Relaxed structures: Fm-3m ScSb(100) on I4/mcm TiSb2(110)

5 cells of ScSb(100) on 3 of TiSb2(110), with [001] along [001]; the film is strained by −1.5% and −3.5% in the plane and +1.1% along its normal. The learned potential PET-MAD placed the film on the substrate, for up to three pairs of terminations. DFT then relaxed up to 6 Å on each side of the interface, with the rest of the substrate held and the rest of the film rigid, and the same atoms of each slab alone.

The interface (56 Sb, 20 Sc and 18 Ti atoms), relaxed in r2SCAN+rVV10:
94
Lattice="3.0215 4.9327 0 -13.5898 4.9327 0 0 0 38.4" pbc="T T F"
Sb -0.728 0.448 7.246
Sb -3.313 2.032 7.249
Sb -8.78 5.381 7.246
Sb -3.243 5.381 7.246
Sb -11.365 6.965 7.249
Sb -5.828 6.965 7.249
Sb -6.031 3.709 8.538
Sb -0.494 3.709 8.538
Sb -8.546 8.642 8.538
Ti 0.753 1.233 9.624
Ti -8.807 3.698 9.624
Ti -3.27 3.698 9.624
Ti -7.299 6.166 9.624
Ti -1.762 6.166 9.624
Ti -11.322 8.631 9.624
Sb -2.012 1.234 10.465
Sb -10.065 6.167 10.465
Sb -4.528 6.167 10.465
Sb -4.816 2.95 11.952
Sb 0.721 2.95 11.952
Sb -7.263 4.449 11.952
Sb -1.726 4.449 11.952
Sb -7.332 7.883 11.952
Sb -9.778 9.381 11.952
Sb -2.013 1.233 13.386
Sb -10.066 6.166 13.386
Sb -4.529 6.166 13.386
Ti 0.755 1.233 14.313
Ti -8.808 3.7 14.313
Ti -3.271 3.699 14.313
Ti 2.266 3.7 14.313
Ti -7.297 6.166 14.313
Ti -1.76 6.166 14.313
Sb -6.035 3.707 15.259
Sb -0.499 3.708 15.258
Sb -8.563 8.619 15.254
Sb -8.832 5.405 16.645
Sb -11.309 6.918 16.645
Sb -0.803 0.465 16.653
Sb -3.25 1.984 16.652
Sb -3.299 5.408 16.652
Sb -5.766 6.896 16.652
Sb -6.032 3.702 18.225
Sb -0.507 3.712 18.222
Sb -8.562 8.628 18.193
Ti -8.834 3.712 19.02
Ti 2.239 3.659 18.999
Ti -3.298 3.758 19.006
Ti -7.327 6.125 19.003
Ti -12.819 6.152 19.027
Ti -1.7 6.17 19.01
Sb -10.098 6.123 19.696
Sb -1.954 1.414 19.807
Sb -4.4 6.304 19.809
Sb 0.887 2.335 21.759
Sb -7.892 4.325 21.754
Sb -8.954 7.985 21.923
Sb -4.237 4.673 22.137
Sb -0.457 5.757 22.137
Sc -5.837 2.337 22.232
Sc -1.814 3.272 22.231
Sc 2.368 4.807 22.197
Sc -6.36 6.768 22.195
Sc -10.497 5.473 22.399
Sc 0.727 2.094 24.963
Sc -8.04 4.074 24.962
Sc -8.937 8.022 24.963
Sb -5.656 2.543 25.098
Sb -1.719 3.524 25.098
Sb 2.234 4.56 25.066
Sc -4.145 5.014 25.065
Sc -0.205 5.994 25.067
Sb -6.529 6.538 25.066
Sb -10.445 5.56 25.183
Sb 0.714 2.082 27.951
Sb -8.044 4.055 27.951
Sb -4.118 5.041 27.951
Sb -0.191 6.028 27.951
Sb -8.949 8.001 27.951
Sc -5.627 2.575 28.054
Sc -1.701 3.561 28.054
Sc 2.226 4.548 28.054
Sc -10.459 5.534 28.054
Sc -6.532 6.521 28.054
Sc 0.712 2.086 30.797
Sc -8.046 4.06 30.797
Sc -4.119 5.046 30.797
Sc -0.193 6.033 30.797
Sc -8.951 8.006 30.797
Sb -5.629 2.577 31.151
Sb -1.702 3.564 31.151
Sb 2.224 4.55 31.151
Sb -10.46 5.537 31.151
Sb -6.534 6.523 31.151

The strained slab of Fm-3m ScSb(100) alone (20 Sb and 20 Sc atoms), relaxed in r2SCAN+rVV10:
40
Lattice="3.0215 4.9327 0 -13.5898 4.9327 0 0 0 22.4" pbc="T T F"
Sb 0.678 2.035 6.618
Sb -8.08 4.008 6.618
Sb -4.154 4.995 6.618
Sb -0.227 5.981 6.618
Sb -8.985 7.954 6.618
Sc -5.664 2.529 6.926
Sc -1.738 3.515 6.926
Sc 2.189 4.502 6.926
Sc -10.496 5.488 6.926
Sc -6.569 6.475 6.926
Sc 0.677 2.033 9.648
Sc -8.081 4.006 9.648
Sc -4.154 4.992 9.648
Sc -0.228 5.979 9.648
Sc -8.986 7.952 9.648
Sb -5.665 2.526 9.792
Sb -1.739 3.513 9.792
Sb 2.188 4.499 9.792
Sb -10.497 5.486 9.792
Sb -6.57 6.472 9.792
Sb 0.676 2.029 12.632
Sb -8.082 4.002 12.632
Sb -4.156 4.988 12.632
Sb -0.229 5.975 12.632
Sb -8.987 7.948 12.632
Sc -5.666 2.522 12.735
Sc -1.739 3.508 12.735
Sc 2.187 4.495 12.735
Sc -10.497 5.481 12.735
Sc -6.571 6.468 12.735
Sc 0.674 2.034 15.478
Sc -8.084 4.007 15.478
Sc -4.157 4.993 15.478
Sc -0.231 5.98 15.478
Sc -8.989 7.953 15.478
Sb -5.667 2.524 15.832
Sb -1.74 3.511 15.832
Sb 2.186 4.497 15.832
Sb -10.499 5.484 15.832
Sb -6.572 6.47 15.832

The interface (56 Sb, 20 Sc and 18 Ti atoms), relaxed in r2SCAN+rVV10:
94
Lattice="3.0215 4.9327 0 -13.5898 4.9327 0 0 0 38.4" pbc="T T F"
Sb -2.019 1.229 6.927
Sb -10.072 6.162 6.927
Sb -4.534 6.162 6.927
Ti 0.752 1.236 7.957
Ti -8.807 3.7 7.955
Ti -3.27 3.7 7.955
Ti 2.267 3.7 7.955
Ti -7.3 6.169 7.957
Ti -1.763 6.169 7.957
Sb -6.038 3.705 8.456
Sb -0.501 3.705 8.456
Sb -8.554 8.638 8.456
Sb -0.799 0.496 10.225
Sb -3.225 1.982 10.224
Sb -8.852 5.428 10.225
Sb -3.315 5.428 10.225
Sb -11.278 6.915 10.224
Sb -5.741 6.915 10.224
Sb -6.039 3.702 11.604
Sb -0.501 3.702 11.604
Sb -8.554 8.635 11.604
Ti 0.755 1.233 12.547
Ti -8.808 3.7 12.547
Ti -3.271 3.699 12.547
Ti 2.266 3.699 12.547
Ti -7.297 6.166 12.547
Ti -1.76 6.166 12.547
Sb -2.013 1.233 13.474
Sb -10.066 6.166 13.474
Sb -4.529 6.166 13.474
Sb -4.857 2.888 14.902
Sb 0.723 2.937 14.898
Sb -7.271 4.443 14.895
Sb -1.76 4.381 14.901
Sb -7.325 7.893 14.897
Sb -9.77 9.393 14.897
Sb -2.065 1.156 16.366
Sb -4.569 6.079 16.365
Sb -10.021 6.232 16.397
Ti -3.363 3.531 17.229
Ti -1.863 6.002 17.226
Ti -8.786 3.766 17.265
Ti 2.288 3.768 17.273
Ti -12.777 6.218 17.276
Ti -7.242 6.21 17.273
Sb -6.109 3.476 18.218
Sb -0.661 3.542 18.218
Sb -8.502 8.713 18.212
Sb -0.667 0.621 19.631
Sb -8.659 5.556 19.576
Sb -11.229 7.149 19.581
Sb -5.679 7.088 19.628
Sb -3.923 4.779 19.713
Sb -0.493 6.087 19.709
Sb -11.255 4.251 22.246
Sc -9.76 6.697 22.321
Sb -2.28 2.571 22.53
Sb 1.448 3.411 22.473
Sb -7.203 5.327 22.467
Sb -3.238 6.549 22.529
Sc -0.007 0.9 22.59
Sc -4.681 4.03 22.588
Sc -0.846 5.074 22.587
Sc -5.756 7.822 22.583
Sc -2.408 2.444 25.447
Sc 1.512 3.377 25.433
Sc -11.2 4.346 25.36
Sc -7.273 5.365 25.433
Sc -3.3 6.381 25.447
Sb -9.689 6.814 25.401
Sb -0.007 0.914 25.504
Sb -4.823 3.929 25.517
Sb -0.88 4.907 25.518
Sb -5.754 7.825 25.501
Sb -2.423 2.409 28.364
Sb 1.504 3.396 28.364
Sb -11.181 4.382 28.364
Sb -7.254 5.369 28.364
Sb -3.328 6.355 28.364
Sc -0.006 0.929 28.467
Sc -4.838 3.889 28.467
Sc -0.911 4.875 28.467
Sc -9.669 6.848 28.467
Sc -5.743 7.835 28.467
Sc -2.424 2.414 31.209
Sc 1.502 3.4 31.209
Sc -11.183 4.387 31.209
Sc -7.256 5.373 31.209
Sc -3.329 6.36 31.209
Sb -0.007 0.931 31.564
Sb -4.839 3.891 31.564
Sb -0.913 4.878 31.564
Sb -9.671 6.851 31.564
Sb -5.744 7.837 31.564
